Relaxed structures: Im-3m Li(100) on Cmc21 WP2(010)

4 cells of Li(100) on 3 of WP2(010), with [01-1] along [001]; the film is strained by +1.2% and −3.2% in the plane and +2.3% along its normal. The learned potential PET-MAD placed the film on the substrate, for up to three pairs of terminations. DFT then relaxed up to 6 Å on each side of the interface, with the rest of the substrate held and the rest of the film rigid, and the same atoms of each slab alone.

The interface (Li28P36W18), relaxed in r2SCAN+rVV10:
82
Lattice="0 4.9722 0 -9.5147 0 0 0 0 40.32" pbc="T T F"
P -7.925 3.789 6.848
P -4.753 3.789 6.848
P -1.582 3.789 6.848
P -7.925 0.565 8.216
P -4.753 0.565 8.216
P -1.582 0.565 8.216
W -9.511 2.5 8.256
W -6.339 2.5 8.256
W -3.168 2.5 8.256
P -7.925 3.082 9.991
P -4.753 3.082 9.991
P -1.582 3.082 9.991
W -9.511 4.971 10.153
W -6.34 4.971 10.153
W -3.168 4.971 10.153
P -7.926 1.459 11.389
P -4.755 1.459 11.389
P -1.583 1.459 11.389
P -6.343 3.981 12.481
P -3.172 3.981 12.481
P 0 3.981 12.481
W -7.929 2.482 13.679
W -4.757 2.482 13.679
W -1.586 2.482 13.679
P -6.343 0.583 13.944
P -3.172 0.583 13.944
P 0 0.583 13.944
P -6.343 3.069 15.494
P -3.172 3.069 15.494
P 0 3.069 15.494
W -7.929 4.968 15.759
W -4.757 4.968 15.759
W -1.586 4.968 15.759
P -6.343 1.495 16.957
P -3.172 1.495 16.957
P 0 1.495 16.957
P -7.918 3.939 18.048
P -1.588 3.937 18.031
P -4.766 3.953 18.056
W -9.51 2.461 19.276
W -6.335 2.469 19.309
W -3.183 2.474 19.28
P -1.611 0.586 19.429
P -7.887 0.568 19.477
P -4.771 0.568 19.506
P -1.6 3.031 21.142
P -7.961 3.028 21.163
P -4.714 3.016 21.181
W -3.147 4.933 21.229
W -0.02 4.919 21.156
W -6.346 4.921 21.307
P -1.536 1.31 22.493
P -8.07 1.221 22.562
P -4.643 1.252 22.683
Li -6.395 2.656 22.992
Li -4.338 3.814 23.435
Li -1.603 3.619 23.499
Li -8.452 3.753 23.53
Li -6.501 0.309 24.309
Li -2.849 0.76 24.394
Li -0.056 1.374 24.469
Li -4.812 2.217 25.309
Li -7.368 2.554 26.357
Li -2.179 2.66 26.474
Li -9.503 4.7 26.577
Li -4.705 4.729 26.651
Li -9.498 2.414 28.327
Li -4.74 2.414 28.327
Li -7.119 4.9 28.327
Li -2.362 4.9 28.327
Li -7.122 2.417 30.049
Li -2.365 2.417 30.049
Li -9.501 4.903 30.049
Li -4.744 4.903 30.049
Li -9.502 2.422 31.773
Li -4.744 2.422 31.773
Li -7.123 4.908 31.773
Li -2.366 4.908 31.773
Li -7.126 2.425 33.658
Li -2.369 2.425 33.658
Li -9.505 4.912 33.658
Li -4.747 4.912 33.658

The strained slab of Im-3m Li(100) alone (Li28), relaxed in r2SCAN+rVV10:
28
Lattice="0 4.9722 0 -9.5147 0 0 0 0 24" pbc="T T F"
Li -7.111 2.409 6.67
Li -2.353 2.409 6.67
Li -9.489 4.895 6.67
Li -4.732 4.895 6.67
Li -9.486 2.405 8.555
Li -4.729 2.405 8.555
Li -7.108 4.891 8.555
Li -2.35 4.891 8.555
Li -7.106 2.4 10.279
Li -2.349 2.4 10.279
Li -9.485 4.886 10.279
Li -4.727 4.886 10.279
Li -9.483 2.397 12
Li -4.725 2.397 12
Li -7.104 4.883 12
Li -2.347 4.883 12
Li -7.107 2.4 13.722
Li -2.35 2.4 13.722
Li -9.486 4.887 13.722
Li -4.729 4.887 13.722
Li -9.487 2.406 15.445
Li -4.729 2.406 15.445
Li -7.108 4.892 15.445
Li -2.35 4.892 15.445
Li -7.111 2.409 17.33
Li -2.354 2.409 17.33
Li -9.49 4.895 17.33
Li -4.732 4.895 17.33
